Relaxed point defects in SiGeAg2Li2Zn2O8 (P-4)

Each is one defect in a periodic cell, named by the atoms that it adds and removes. Nearby atoms may have rearranged, and its site needn't be the most stable one. Unless it was free, the lattice is the bulk crystal's, which may come from another functional.

Li in place of one Si atom (Ag8Ge4Li9O32Si3Zn8, charge -3), loosely relaxed in r2SCAN:
64
Lattice="-9.7579 0 0 0 -9.7579 0 -4.8789 -4.8789 7.9245" pbc="T T T"
Si -4.881 -9.755 0.017
Ag -7.412 -7.379 0.139
Ag -2.343 -2.376 0.12
O -5.836 -5.801 0.947
O -3.919 -3.957 0.945
O -3.956 -8.823 0.994
O -0.974 -5.772 0.954
O -8.786 -3.99 0.956
O -5.806 -0.931 0.994
O -8.767 -8.697 1.208
O -1.001 -1.067 1.217
Zn -7.367 -9.771 1.811
Zn -2.398 -9.745 1.815
Li -9.785 -7.319 1.898
Li -4.88 -7.311 1.937
Zn -7.302 -4.87 1.919
Zn -2.456 -4.891 1.918
Li -9.727 -2.44 1.893
Li -4.872 -2.446 1.933
O -8.218 -11.285 2.825
O -11.298 -8.23 2.825
O -3.463 -11.198 2.893
O -6.301 -8.318 2.891
O -8.282 -6.269 2.908
O -3.482 -6.246 2.931
O -11.235 -3.492 2.905
O -6.278 -3.512 2.928
Ag -9.759 -9.759 3.602
Ge -12.171 -12.155 3.944
Ge -7.346 -7.365 3.949
Ag -4.88 -9.755 3.964
Ge -2.485 -7.29 3.979
Ag -9.757 -4.877 3.96
Ge -7.274 -2.469 3.978
Ag -4.88 -4.879 4.317
O -11.124 -11.158 4.988
O -6.317 -11.179 5.029
O -8.392 -8.361 4.997
O -3.439 -8.339 5.034
O -11.146 -6.352 5.015
O -8.367 -3.408 5.019
O -6.404 -6.42 5.102
O -3.354 -3.342 5.1
Zn -9.769 -12.182 6.001
Li -12.187 -9.757 5.985
Li -7.322 -9.764 5.988
Zn -9.748 -7.333 6.004
Li -12.195 -4.852 6.029
Li -7.315 -4.906 6.03
Zn -4.867 -12.243 6.112
Zn -4.889 -7.272 6.118
O -5.945 -13.638 6.715
O -13.568 -5.877 6.716
O -13.703 -10.685 6.931
O -5.81 -8.834 6.929
O -10.652 -13.659 6.97
O -8.836 -10.717 6.971
O -10.68 -8.8 6.972
O -8.871 -5.848 6.967
Ag -7.26 -12.292 7.798
Ag -12.255 -7.23 7.8
Li -14.633 -14.632 7.922
Si -9.757 -9.758 7.921
Si -4.878 -9.76 7.907

Li in place of one Si atom (Ag8Ge4Li9O32Si3Zn8, charge -2, atomic moments summing to 0.9 μB), loosely relaxed in r2SCAN:
64
Lattice="-9.7579 0 0 0 -9.7579 0 -4.8789 -4.8789 7.9245" pbc="T T T"
Li -9.754 -9.757 0.003
Si -9.754 -4.886 0.012
Ag -2.353 -2.366 0.132
Ag -7.412 -7.392 0.177
O -5.846 -5.802 0.941
O -3.907 -3.963 0.937
O -3.949 -8.809 0.953
O -0.979 -5.79 0.965
O -8.778 -3.986 0.971
O -5.809 -0.935 0.961
O -8.767 -8.723 1.237
O -1.01 -1.047 1.219
Zn -7.324 -9.779 1.831
Zn -2.437 -9.733 1.823
Li -9.793 -7.302 1.911
Li -4.875 -7.298 1.939
Zn -7.285 -4.857 1.938
Zn -2.469 -4.911 1.93
Li -9.719 -2.457 1.897
Li -4.88 -2.462 1.93
O -8.201 -11.292 2.826
O -11.325 -8.223 2.823
O -3.468 -11.193 2.864
O -6.292 -8.322 2.889
O -8.276 -6.272 2.898
O -11.237 -3.486 2.875
O -3.506 -6.229 2.973
O -6.257 -3.525 2.968
Ag -9.756 -9.751 3.457
Ge -2.411 -12.146 3.916
Ge -7.35 -7.373 3.942
Ag -4.87 -9.76 3.976
Ge -2.495 -7.284 3.995
Ag -9.758 -4.87 3.954
Ge -7.267 -2.474 3.992
Ag -4.888 -4.889 4.445
O -11.11 -11.136 4.935
O -6.315 -11.175 5.046
O -8.413 -8.385 4.958
O -11.145 -6.353 5.025
O -8.363 -3.404 5.038
O -3.44 -8.341 5.055
O -6.416 -6.443 5.119
O -3.348 -3.326 5.084
Zn -9.793 -12.171 5.98
Li -12.171 -9.764 5.986
Li -7.336 -9.76 5.989
Zn -9.735 -7.342 5.994
Li -7.329 -4.904 6.024
Li -12.184 -4.846 6.017
Zn -4.853 -12.212 6.088
Zn -4.889 -7.302 6.116
O -5.918 -13.632 6.714
O -13.584 -5.875 6.718
O -10.673 -13.651 6.964
O -13.693 -10.7 6.972
O -8.844 -10.729 6.971
O -10.676 -8.791 6.978
O -5.813 -8.826 6.974
O -8.857 -5.846 6.958
Ag -7.253 -12.277 7.754
Ag -12.259 -7.239 7.768
Si -9.763 -14.629 7.916
Si -9.757 -9.761 7.92

Ag in place of one O atom (Ag9Ge4Li8O31Si4Zn8, charge +1), loosely relaxed in r2SCAN:
64
Lattice="-9.7579 0 0 0 -9.7579 0 -4.8789 -4.8789 7.9245" pbc="T T T"
Si -9.735 -4.953 0.025
Si -9.769 -0.048 0.039
Ag -7.3 -7.316 0.068
Ag -7.24 -2.476 0.079
Ag -2.454 -7.191 0.153
O -3.888 -8.873 0.835
O -8.79 -3.969 0.929
O -3.868 -3.944 0.925
O -8.832 -8.851 0.95
O -5.8 -5.764 0.967
O -0.904 -5.838 1.031
O -0.976 -0.979 0.964
O -5.902 -0.884 1.018
Zn -2.468 -9.815 1.898
Li -9.735 -7.382 1.943
Li -4.882 -7.353 1.86
Zn -7.341 -4.914 1.905
Zn -2.38 -4.845 1.895
Li -9.775 -2.472 1.942
Li -4.878 -2.385 1.862
Zn -7.389 -9.727 1.994
O -3.447 -11.226 2.849
O -11.223 -8.378 2.808
O -6.319 -8.317 2.818
O -8.292 -6.376 2.797
O -3.385 -6.375 2.788
O -8.342 -11.199 2.884
O -11.197 -3.471 2.915
O -6.399 -3.43 2.853
Ag -4.716 -4.736 3.436
Ag -4.942 -9.785 3.891
Ge -2.42 -7.367 3.904
Ge -7.216 -7.252 3.95
Ag -9.675 -4.954 3.942
Ge -2.463 -2.456 3.95
Ge -7.365 -12.197 3.974
Ag -9.751 -9.72 4.015
O -11.233 -11.204 5.017
O -3.371 -8.422 4.978
O -8.265 -8.285 4.999
O -11.225 -6.362 5.006
O -3.484 -3.454 5.016
O -6.322 -11.262 5.063
O -8.405 -3.375 5.07
Ag -6.083 -5.709 5.435
Zn -9.76 -7.355 5.902
Zn -9.85 -12.155 6.016
Zn -4.881 -12.231 5.994
Li -12.157 -9.816 6.006
Li -7.318 -9.78 5.959
Li -12.21 -4.887 5.956
Zn -4.536 -7.602 6.241
Li -7.795 -4.356 6.551
O -5.838 -13.767 6.943
O -10.734 -13.684 6.944
O -8.842 -10.72 6.934
O -10.66 -8.795 6.936
O -13.719 -10.78 6.969
O -5.788 -8.883 6.979
O -13.73 -5.876 6.965
O -8.962 -5.874 6.953
Ag -7.312 -7.289 7.68
Si -9.732 -9.74 7.901
Si -9.858 -4.9 7.922

Ag in place of one O atom (Ag9Ge4Li8O31Si4Zn8, charge +3), loosely relaxed in r2SCAN:
64
Lattice="-9.7579 0 0 0 -9.7579 0 -4.8789 -4.8789 7.9245" pbc="T T T"
Ag -2.422 -7.309 0.122
Si -9.764 -4.921 0.099
O -3.948 -8.851 0.909
O -5.882 -5.834 0.883
O -3.962 -3.952 0.933
O -5.799 -1.003 0.89
O -0.94 -0.917 0.923
O -8.787 -4.008 1.03
O -0.995 -5.793 1.069
Ag -8.845 -8.222 1.404
Li -4.922 -7.306 1.839
Zn -2.503 -9.765 1.851
Zn -7.28 -4.933 1.915
Zn -2.555 -4.852 1.924
Li -9.735 -2.522 1.897
Li -4.85 -2.498 1.895
Zn -6.963 -9.995 2.166
Li -10.23 -6.63 2.649
O -3.412 -11.188 2.84
O -11.228 -3.462 2.832
O -8.27 -11.227 2.899
O -11.287 -8.342 2.863
O -6.335 -8.326 2.866
O -8.331 -6.396 2.871
O -3.483 -6.345 2.876
O -6.328 -3.49 2.89
Ag -9.752 -9.743 3.588
Ge -12.162 -2.418 3.919
Ag -4.818 -9.765 3.968
Ge -7.329 -7.363 4.005
Ge -2.537 -7.353 3.977
Ag -4.869 -4.885 4.044
Ge -7.281 -2.496 3.991
Ag -9.759 -4.681 4.115
O -11.124 -6.365 4.882
O -11.11 -11.18 4.975
O -6.298 -11.182 5.006
O -8.349 -8.383 5.018
O -3.408 -3.379 5.033
O -3.449 -8.337 5.116
O -6.313 -6.378 5.076
O -8.256 -3.427 5.13
Zn -4.897 -12.171 5.909
Li -12.163 -4.933 5.904
Zn -9.679 -12.141 5.988
Li -7.334 -9.803 6.029
Li -12.125 -9.714 5.97
Zn -9.767 -7.369 5.968
Zn -4.916 -7.421 6.021
Li -7.354 -4.916 5.982
O -10.703 -13.686 6.927
O -5.79 -13.658 6.889
O -10.68 -8.821 6.905
O -13.676 -5.856 6.89
O -8.851 -5.845 6.883
O -8.81 -10.726 6.974
O -5.783 -8.862 7.022
O -13.733 -10.82 7.077
Ag -12.12 -12.168 7.402
Si -4.983 -5.002 7.722
Ag -7.361 -7.357 7.838
Si -9.776 -9.77 7.891
Ag -12.213 -7.411 7.919
Si -9.757 -4.906 7.871

Ag in place of one O atom (Ag9Ge4Li8O31Si4Zn8, charge +2, atomic moments summing to 0.8 μB), loosely relaxed in r2SCAN:
64
Lattice="-9.7579 0 0 0 -9.7579 0 -4.8789 -4.8789 7.9245" pbc="T T T"
Ag -2.377 -7.335 0.064
Si -9.776 -4.904 0.078
O -3.933 -8.861 0.898
O -5.878 -5.829 0.893
O -3.965 -3.949 0.927
O -5.782 -1.003 0.886
O -0.95 -0.943 0.918
O -8.795 -4.003 1.022
O -1.005 -5.772 1.057
Ag -8.798 -8.178 1.402
Zn -2.475 -9.776 1.842
Li -4.913 -7.319 1.835
Zn -7.295 -4.933 1.909
Zn -2.558 -4.848 1.92
Li -9.745 -2.504 1.898
Li -4.854 -2.493 1.896
Zn -7.043 -9.971 2.072
Li -10.247 -6.642 2.632
O -3.41 -11.194 2.842
O -11.234 -3.468 2.847
O -8.264 -11.248 2.896
O -11.31 -8.337 2.869
O -6.315 -8.345 2.87
O -8.329 -6.405 2.864
O -3.495 -6.333 2.87
O -6.324 -3.501 2.882
Ag -9.758 -9.749 3.639
Ge -12.172 -2.422 3.93
Ag -4.831 -9.784 3.952
Ge -7.312 -7.371 3.99
Ge -2.56 -7.349 3.973
Ge -7.266 -2.497 3.987
Ag -4.864 -4.876 4.066
Ag -9.763 -4.682 4.124
O -11.135 -6.369 4.878
O -11.122 -11.191 4.986
O -6.287 -11.206 5.024
O -8.344 -8.376 5.013
O -3.479 -8.318 5.117
O -6.318 -6.374 5.055
O -8.246 -3.435 5.121
O -3.404 -3.381 5.054
Li -12.171 -4.932 5.933
Zn -9.683 -12.155 5.986
Zn -4.895 -12.197 5.972
Li -7.327 -9.8 6.025
Li -12.156 -9.718 5.972
Zn -9.773 -7.371 5.958
Li -7.33 -4.929 5.993
Zn -4.93 -7.372 6.057
O -10.671 -13.701 6.902
O -5.799 -13.71 6.876
O -10.685 -8.824 6.904
O -13.675 -5.861 6.908
O -8.846 -5.862 6.869
O -13.743 -10.771 7.042
O -8.813 -10.728 6.971
O -5.803 -8.844 7.012
Ag -12.107 -12.16 7.449
Si -4.917 -4.953 7.805
Si -9.777 -9.771 7.889
Ag -12.217 -7.394 7.915
Ag -7.354 -7.338 7.868
Si -9.74 -4.915 7.858

Ag in place of one Zn atom (Ag9Ge4Li8O32Si4Zn7, charge -1), loosely relaxed in r2SCAN:
64
Lattice="-9.7579 0 0 0 -9.7579 0 -4.8789 -4.8789 7.9245" pbc="T T T"
Si -9.772 -9.758 0.031
Si -4.829 -9.682 0.041
Ag -2.437 -7.356 0.037
Ag -7.328 -7.285 0.034
Si -4.935 -4.955 0.039
Si -9.744 -4.878 0.031
O -3.967 -3.975 0.937
O -5.796 -0.907 0.939
O -8.809 -8.836 0.981
O -0.951 -5.803 0.978
O -8.779 -3.969 0.983
O -0.982 -0.913 0.98
O -3.948 -8.773 1.086
O -5.816 -5.868 1.082
Zn -7.3 -9.769 1.885
Zn -2.44 -9.744 1.922
Li -4.881 -7.32 1.919
Zn -7.32 -4.897 1.922
Zn -2.462 -4.871 1.882
Li -9.758 -2.44 1.898
Li -4.877 -2.441 1.86
Li -9.755 -7.319 1.953
O -8.306 -11.166 2.849
O -6.288 -8.319 2.768
O -3.478 -6.32 2.763
O -11.217 -3.473 2.846
O -6.338 -3.434 2.85
O -3.425 -11.204 2.851
O -11.237 -8.291 2.893
O -8.283 -6.347 2.897
Ag -4.904 -9.762 3.927
Ge -7.253 -7.379 3.924
Ge -2.511 -7.26 3.918
Ag -4.854 -4.871 3.925
Ge -2.441 -2.465 3.92
Ge -7.322 -2.418 3.921
Ag -9.785 -9.677 4.093
Ag -9.728 -4.952 4.088
O -11.453 -6.097 4.939
O -11.19 -11.242 4.999
O -6.298 -11.24 5.032
O -8.067 -8.532 4.959
O -3.48 -8.286 5.012
O -6.279 -6.35 5.008
O -8.324 -3.397 5.009
O -3.462 -3.398 5.037
Zn -9.76 -12.198 5.989
Zn -4.881 -12.197 6.013
Li -12.244 -9.795 5.966
Ag -9.771 -7.312 5.968
Zn -4.88 -7.318 6.029
Li -7.265 -4.843 5.972
Li -7.268 -9.832 6.059
Li -12.241 -4.808 6.057
O -5.779 -13.673 6.966
O -10.663 -13.632 7
O -8.857 -10.762 7
O -13.739 -10.718 6.962
O -10.878 -9.044 7.041
O -5.783 -8.788 7.005
O -13.735 -5.845 7.003
O -8.641 -5.59 7.043
Ag -12.115 -7.306 7.774
Ag -7.409 -7.335 7.764

Zn in place of one O atom (Ag8Ge4Li8O31Si4Zn9, charge +2), loosely relaxed in r2SCAN:
64
Lattice="-9.7579 0 0 0 -9.7579 0 -4.8789 -4.8789 7.9245" pbc="T T T"
Ag -7.266 -7.305 0.043
Si -9.751 -4.998 0.046
Ag -2.456 -7.208 0.143
Ag -7.222 -2.47 0.157
O -8.83 -8.874 0.829
O -3.898 -8.853 0.853
O -8.79 -3.975 0.903
O -0.992 -0.972 0.942
O -5.809 -5.773 0.985
O -3.882 -3.961 0.952
O -5.927 -0.846 1.007
O -0.9 -5.88 1.064
Zn -2.469 -9.792 1.909
Li -4.882 -7.352 1.878
Zn -7.349 -4.914 1.902
Zn -2.387 -4.868 1.896
Li -9.791 -2.452 1.945
Li -4.864 -2.364 1.851
Zn -7.386 -9.652 2
Li -9.69 -7.387 1.966
O -3.448 -11.212 2.836
O -11.199 -8.367 2.817
O -8.334 -11.155 2.861
O -6.323 -8.253 2.894
O -3.411 -6.362 2.851
O -8.262 -6.319 2.908
O -11.212 -3.466 2.879
O -6.399 -3.421 2.853
Ag -4.771 -4.749 3.414
Ag -4.959 -9.803 3.865
Ge -2.414 -7.379 3.92
Ge -2.463 -2.451 3.925
Ge -7.379 -12.172 3.955
Ge -7.177 -7.179 4.047
Ag -9.764 -4.938 3.955
Ag -9.699 -9.666 4.051
O -11.212 -11.206 4.98
O -3.35 -8.484 4.96
O -11.248 -6.38 5.05
O -3.501 -3.456 4.98
O -8.419 -3.372 5.022
O -6.343 -11.249 5.061
O -8.208 -8.209 5.096
Zn -5.798 -5.676 5.485
Zn -4.889 -12.215 5.942
Zn -9.782 -7.349 5.946
Li -12.193 -4.863 5.922
Zn -9.842 -12.153 5.997
Li -12.125 -9.858 5.999
Li -7.32 -9.786 5.98
Zn -4.396 -7.791 6.353
Li -7.81 -4.391 6.452
O -5.897 -13.861 6.8
O -13.906 -5.923 6.789
O -10.725 -13.683 6.919
O -8.848 -10.722 6.939
O -13.735 -10.808 6.974
O -5.807 -8.913 7.013
O -10.675 -8.804 6.957
O -8.947 -5.873 6.975
Ag -7.31 -7.298 7.669
Si -9.738 -9.751 7.913
Si -9.851 -4.878 7.919
Si -4.94 -4.944 7.903

Zn in place of one O atom (Ag8Ge4Li8O31Si4Zn9, charge -2), loosely relaxed in r2SCAN:
64
Lattice="-9.7579 0 0 0 -9.7579 0 -4.8789 -4.8789 7.9245" pbc="T T T"
Si -4.919 -4.896 0.014
Ag -7.348 -2.283 0.028
Ag -7.519 -7.656 0.276
O -1.184 -1.131 0.627
O -3.84 -8.835 0.909
O -5.882 -5.851 0.921
O -1.035 -5.675 0.912
O -8.791 -3.961 0.896
O -4.003 -3.975 1.016
O -5.671 -0.96 0.973
Zn -9.082 -8.936 1.716
Li -9.776 -2.434 1.786
Zn -2.329 -9.779 1.855
Li -4.774 -7.256 1.879
Zn -7.303 -4.873 1.879
Li -4.84 -2.459 1.941
Zn -2.473 -4.78 1.951
Zn -6.879 -9.597 2.057
Li -9.973 -6.697 2.212
O -8.204 -11.24 2.691
O -3.352 -11.184 2.841
O -11.177 -8.187 2.756
O -3.39 -6.259 2.894
O -6.301 -3.478 2.878
O -11.161 -3.391 2.862
O -8.29 -6.199 2.97
O -5.921 -8.146 3.128
Ge -7.336 -7.39 3.926
Ge -7.332 -2.442 3.899
Ge -12.145 -12.159 3.973
Ag -9.792 -9.871 3.974
Ag -4.778 -9.888 4.032
Ge -12.188 -7.318 3.961
Ag -4.935 -4.956 4.014
Ag -9.823 -4.807 4.081
O -6.342 -11.237 5.034
O -8.355 -3.366 5.024
O -3.413 -3.428 5
O -8.319 -8.347 5.089
O -3.381 -8.325 5.07
O -6.437 -6.354 5.085
O -11.198 -6.339 5.075
O -11.214 -11.199 5.152
Zn -4.924 -7.336 5.852
Li -7.428 -4.912 5.859
Zn -4.858 -12.22 5.959
Li -7.317 -9.807 5.986
Zn -9.767 -7.361 6
Li -12.22 -4.858 6.022
Zn -9.749 -12.177 6.065
Li -12.195 -9.769 6.098
O -5.922 -13.759 6.64
O -5.734 -8.867 6.808
O -13.783 -5.842 6.825
O -8.856 -5.803 6.843
O -10.665 -13.664 6.984
O -13.693 -10.808 7.013
O -8.821 -10.697 7.002
O -10.71 -8.793 6.998
Ag -7.466 -7.529 7.734
Si -5.098 -4.944 7.712
Ag -7.183 -12.238 7.858
Si -4.866 -9.757 7.858
Si -9.69 -4.873 7.885

Zn in place of one O atom (Ag8Ge4Li8O31Si4Zn9, charge -4), loosely relaxed in r2SCAN:
64
Lattice="-9.7579 0 0 0 -9.7579 0 -4.8789 -4.8789 7.9245" pbc="T T T"
Si -4.888 -4.879 0.05
Ag -1.966 -7.52 0.108
Ag -7.438 -7.432 0.176
O -1.137 -1.239 0.665
O -3.763 -8.868 0.892
O -1.023 -5.488 0.929
O -8.793 -3.801 0.896
O -5.864 -5.788 0.984
O -5.557 -1.035 0.967
O -4.003 -3.934 1.055
Zn -9.117 -8.732 1.445
Zn -7.121 -9.869 1.813
Zn -2.229 -9.778 1.895
Li -4.79 -7.315 1.891
Zn -7.312 -4.76 1.894
Li -9.736 -2.375 1.888
Zn -2.48 -4.745 1.998
Li -4.793 -2.438 2.023
Li -9.926 -6.595 2.133
O -6.096 -8.354 2.843
O -11.229 -8.031 2.756
O -3.34 -11.121 2.944
O -3.464 -6.186 2.94
O -6.252 -3.431 2.94
O -11.189 -3.345 2.939
O -8.215 -11.284 2.963
O -8.359 -5.979 2.981
Ge -7.56 -7.543 3.593
Ag -9.868 -9.783 3.794
Ag -4.955 -9.875 4.016
Ge -2.471 -7.247 3.985
Ge -7.258 -12.248 4.078
Ge -12.152 -12.117 4.07
Ag -4.973 -4.931 4.124
Ag -9.892 -4.788 4.148
O -6.529 -6.546 4.778
O -8.357 -8.428 5.025
O -3.428 -8.35 4.981
O -8.316 -3.439 5.145
O -3.404 -3.385 5.11
O -6.256 -11.32 5.222
O -11.13 -11.177 5.19
O -11.262 -6.327 5.178
Zn -5.043 -7.383 5.648
Li -7.425 -5.113 5.712
Zn -9.741 -7.388 5.921
Li -7.315 -9.818 6.013
Li -12.168 -9.697 6.041
Zn -9.685 -12.177 6.135
Li -12.25 -4.86 6.114
Zn -4.801 -12.29 6.314
O -5.91 -4.298 6.496
O -13.802 -6.033 6.719
O -5.801 -8.777 6.801
O -8.83 -5.841 6.806
O -13.665 -10.558 6.945
O -10.61 -13.69 7.014
O -10.668 -8.804 6.995
O -8.775 -10.726 7.109
Ag -7.497 -7.517 7.726
Si -5.061 -5.117 7.658
Si -4.863 -9.596 7.847
Ag -12.17 -7.136 7.909
Si -9.621 -4.91 7.888

Zn in place of one Si atom (Ag8Ge4Li8O32Si3Zn9, charge -2), relaxed in r2SCAN:
64
Lattice="-9.7579 0 0 0 -9.7579 0 -4.8789 -4.8789 7.9245" pbc="T T T"
Si -4.876 -9.756 0.01
Si -4.877 -4.878 0
Ag -7.362 -7.338 0.068
Ag -2.393 -2.413 0.054
O -3.95 -8.828 0.989
O -5.832 -5.793 0.962
O -0.964 -5.78 0.964
O -8.798 -3.981 0.963
O -3.922 -3.962 0.959
O -5.803 -0.929 0.988
O -8.705 -8.673 1.199
O -1.059 -1.088 1.211
Zn -2.454 -9.77 1.894
Zn -7.307 -9.747 1.882
Li -9.75 -7.301 1.924
Li -4.873 -7.305 1.93
Zn -7.307 -4.867 1.914
Zn -2.451 -4.891 1.915
Li -9.758 -2.457 1.92
Li -4.877 -2.453 1.929
O -8.249 -11.243 2.824
O -11.266 -8.271 2.827
O -3.475 -11.217 2.911
O -6.286 -8.301 2.902
O -8.278 -6.266 2.91
O -3.454 -6.273 2.914
O -11.239 -3.489 2.908
O -6.306 -3.482 2.911
Ag -9.76 -9.762 3.747
Ge -12.189 -12.182 3.962
Ag -4.882 -9.755 3.967
Ge -7.328 -7.339 3.958
Ge -2.457 -7.31 3.964
Ag -9.762 -4.879 3.96
Ge -7.302 -2.447 3.963
Ag -4.879 -4.877 4.183
O -11.154 -11.184 5.011
O -6.338 -11.163 5.016
O -3.419 -8.355 5.019
O -8.363 -8.335 5.013
O -11.145 -6.36 5.014
O -8.374 -3.398 5.011
O -6.367 -6.39 5.097
O -3.388 -3.374 5.102
Zn -9.77 -12.185 6.012
Zn -4.889 -12.185 6.035
Li -12.181 -9.761 5.996
Li -7.33 -9.758 5.996
Zn -9.746 -7.33 6.011
Zn -4.869 -7.334 6.037
Li -12.174 -4.886 6.005
Li -7.34 -4.876 5.993
O -5.97 -13.582 6.706
O -13.549 -5.94 6.715
O -13.708 -10.686 6.934
O -5.81 -8.832 6.936
O -10.658 -13.672 6.964
O -8.842 -10.713 6.965
O -10.674 -8.801 6.966
O -8.859 -5.838 6.956
Ag -7.292 -12.247 7.865
Si -4.88 -9.76 7.913
Ag -12.22 -7.272 7.868
Zn -4.887 -4.881 7.918

Zn in place of one Si atom (Ag8Ge4Li8O32Si3Zn9, charge -1, atomic moments summing to 1 μB), relaxed in r2SCAN:
64
Lattice="-9.7579 0 0 0 -9.7579 0 -4.8789 -4.8789 7.9245" pbc="T T T"
Si -4.881 -9.752 0.003
Si -9.754 -4.883 0.018
Ag -2.408 -2.414 0.043
Ag -7.354 -7.34 0.078
O -3.915 -3.964 0.949
O -3.944 -8.817 0.968
O -5.839 -5.798 0.955
O -0.97 -5.793 0.973
O -8.785 -3.979 0.98
O -5.815 -0.931 0.97
O -8.7 -8.681 1.194
O -1.075 -1.088 1.187
Zn -7.286 -9.751 1.892
Zn -2.478 -9.759 1.895
Li -9.757 -7.282 1.93
Li -4.872 -7.297 1.937
Zn -7.29 -4.863 1.934
Zn -2.464 -4.905 1.924
Li -9.751 -2.48 1.926
Li -4.883 -2.463 1.929
O -8.247 -11.244 2.833
O -11.273 -8.271 2.83
O -3.474 -11.213 2.889
O -6.285 -8.306 2.904
O -8.274 -6.271 2.908
O -3.469 -6.266 2.944
O -11.243 -3.488 2.889
O -6.29 -3.489 2.941
Ag -9.754 -9.751 3.602
Ge -12.184 -12.175 3.944
Ag -4.874 -9.761 3.967
Ge -7.334 -7.347 3.958
Ge -2.459 -7.305 3.978
Ag -9.76 -4.873 3.954
Ge -7.297 -2.45 3.977
Ag -4.882 -4.882 4.289
O -11.137 -11.167 4.971
O -6.336 -11.159 5.03
O -8.38 -8.353 4.993
O -3.419 -8.358 5.03
O -11.143 -6.358 5.022
O -8.369 -3.399 5.026
O -6.369 -6.401 5.105
O -3.39 -3.362 5.09
Zn -9.783 -12.177 5.996
Zn -4.883 -12.163 6.027
Li -12.167 -9.765 5.993
Li -7.339 -9.757 5.999
Zn -4.865 -7.353 6.033
Zn -9.741 -7.336 6.006
Li -12.162 -4.874 5.993
Li -7.35 -4.879 5.99
O -5.956 -13.576 6.718
O -13.558 -5.935 6.72
O -10.671 -13.663 6.966
O -13.703 -10.697 6.968
O -8.846 -10.72 6.965
O -10.675 -8.797 6.969
O -5.806 -8.817 6.977
O -8.851 -5.841 6.965
Ag -7.295 -12.234 7.832
Ag -12.225 -7.284 7.842
Si -9.759 -9.759 7.922
Zn -4.886 -4.883 7.922

Zn in place of one Ge atom (Ag8Ge3Li8O32Si4Zn9, charge -2), relaxed in r2SCAN:
64
Lattice="-9.7579 0 0 0 -9.7579 0 -4.8789 -4.8789 7.9245" pbc="T T T"
Si -4.871 -4.864 0.008
Si -0.006 -0.012 0.008
Ag -7.318 -7.317 0.178
O -3.901 -8.853 0.933
O -0.976 -5.785 0.933
O -8.811 -3.939 0.934
O -3.89 -3.939 0.944
O -5.828 -0.938 0.931
O -0.988 -0.938 0.946
O -8.839 -8.869 1.002
O -5.796 -5.767 1.002
Zn -2.448 -9.769 1.908
Li -9.748 -7.317 1.924
Li -4.885 -7.31 1.927
Zn -2.429 -4.865 1.906
Li -9.758 -2.446 1.888
Li -4.872 -2.43 1.887
Zn -7.303 -9.729 1.959
Zn -7.329 -4.906 1.958
O -6.25 -8.34 2.698
O -8.388 -6.289 2.702
O -8.309 -11.21 2.847
O -6.326 -3.423 2.845
O -3.432 -11.187 2.886
O -11.243 -8.339 2.88
O -3.397 -6.288 2.882
O -11.207 -3.444 2.884
Ag -4.945 -9.666 3.881
Ag -9.696 -4.963 3.881
Ge -7.318 -2.44 3.941
Ag -9.669 -9.687 4.038
Ge -12.198 -7.314 3.974
Zn -7.324 -7.32 3.958
Ag -4.968 -4.942 4.049
Ge -2.442 -2.439 3.956
O -11.188 -11.205 5.023
O -6.293 -11.24 5.033
O -8.341 -3.396 5.038
O -3.446 -3.43 5.031
O -3.424 -8.308 5.072
O -11.211 -6.325 5.07
O -8.344 -8.386 5.222
O -6.294 -6.252 5.213
Zn -9.772 -12.188 6.008
Zn -4.865 -12.204 6.009
Li -12.185 -9.76 6.026
Li -7.311 -9.751 5.991
Zn -9.734 -7.332 5.963
Zn -4.908 -7.305 5.96
Li -12.203 -4.875 6.028
Li -7.319 -4.885 5.99
O -5.766 -8.839 6.917
O -8.872 -5.795 6.914
O -5.784 -13.656 6.984
O -10.698 -13.646 6.971
O -13.696 -10.743 6.969
O -8.854 -10.735 6.983
O -10.699 -8.81 6.986
O -13.699 -5.824 6.983
Ag -7.319 -7.316 7.735
Ag -7.32 -12.197 7.918
Si -14.621 -9.764 7.909
Ag -12.2 -7.317 7.92
Si -9.772 -4.87 7.908

Zn in place of one Ge atom (Ag8Ge3Li8O32Si4Zn9, charge -1, atomic moments summing to 0.9 μB), relaxed in r2SCAN:
64
Lattice="-9.7579 0 0 0 -9.7579 0 -4.8789 -4.8789 7.9245" pbc="T T T"
Si -0.005 -0.01 0.007
Ag -7.318 -7.319 0.183
O -3.901 -8.852 0.943
O -8.805 -3.937 0.944
O -3.891 -3.935 0.928
O -5.83 -0.939 0.943
O -0.987 -0.941 0.94
O -8.831 -8.867 1.001
O -5.803 -5.768 0.991
O -0.975 -5.784 0.95
Zn -2.438 -9.77 1.905
Li -9.746 -7.322 1.921
Li -4.886 -7.306 1.922
Zn -7.321 -4.891 1.941
Zn -2.445 -4.863 1.9
Li -9.762 -2.441 1.894
Li -4.865 -2.437 1.893
Zn -7.308 -9.743 1.95
O -6.263 -8.347 2.723
O -8.374 -6.277 2.727
O -8.308 -11.195 2.875
O -3.431 -11.18 2.888
O -11.232 -8.34 2.886
O -3.414 -6.284 2.89
O -11.21 -3.451 2.882
O -6.325 -3.437 2.869
Ag -4.94 -9.678 3.867
Ag -9.701 -4.951 3.862
Ag -9.691 -9.698 4.043
Zn -7.325 -7.32 3.967
Ge -2.443 -7.313 3.965
Ge -7.317 -2.441 3.955
Ge -2.441 -2.439 3.952
Ag -4.952 -4.932 4.067
O -11.184 -11.208 5.02
O -6.288 -11.231 5.032
O -11.194 -6.323 5.044
O -8.347 -3.411 5.032
O -3.449 -3.428 5.027
O -3.439 -8.306 5.053
O -8.36 -8.39 5.196
O -6.287 -6.256 5.2
Zn -9.775 -12.198 6.011
Zn -4.86 -12.195 6.014
Li -12.194 -9.766 6.02
Li -7.306 -9.758 5.997
Zn -9.749 -7.332 5.972
Zn -4.893 -7.302 5.974
Li -12.197 -4.872 6.023
Li -7.323 -4.879 5.998
O -5.769 -8.828 6.931
O -8.874 -5.804 6.923
O -10.699 -13.652 6.979
O -5.779 -13.654 6.98
O -13.698 -10.737 6.979
O -8.855 -10.738 6.972
O -10.701 -8.81 6.975
O -13.693 -5.826 6.985
Ag -7.318 -7.31 7.671
Si -9.771 -14.627 7.919
Ag -7.317 -12.193 7.907
Si -14.623 -9.763 7.922
Si -9.75 -9.746 7.923
Ag -12.192 -7.32 7.916
